Relaxed structures: bilayer CrCu2S4

The layers stand free in vacuum.

One layer alone (CrCu2S4), relaxed in r2SCAN+rVV10:
7
Lattice="5.215 0 0 0 5.215 0 0 0 21.6" pbc="T T F"
S 3.807 1.408 12.02
S 1.408 3.807 12.02
Cu 2.607 0 13.298
Cu 0 2.607 13.298
Cr 2.607 2.607 13.299
S 1.408 1.408 14.578
S 3.807 3.807 14.578
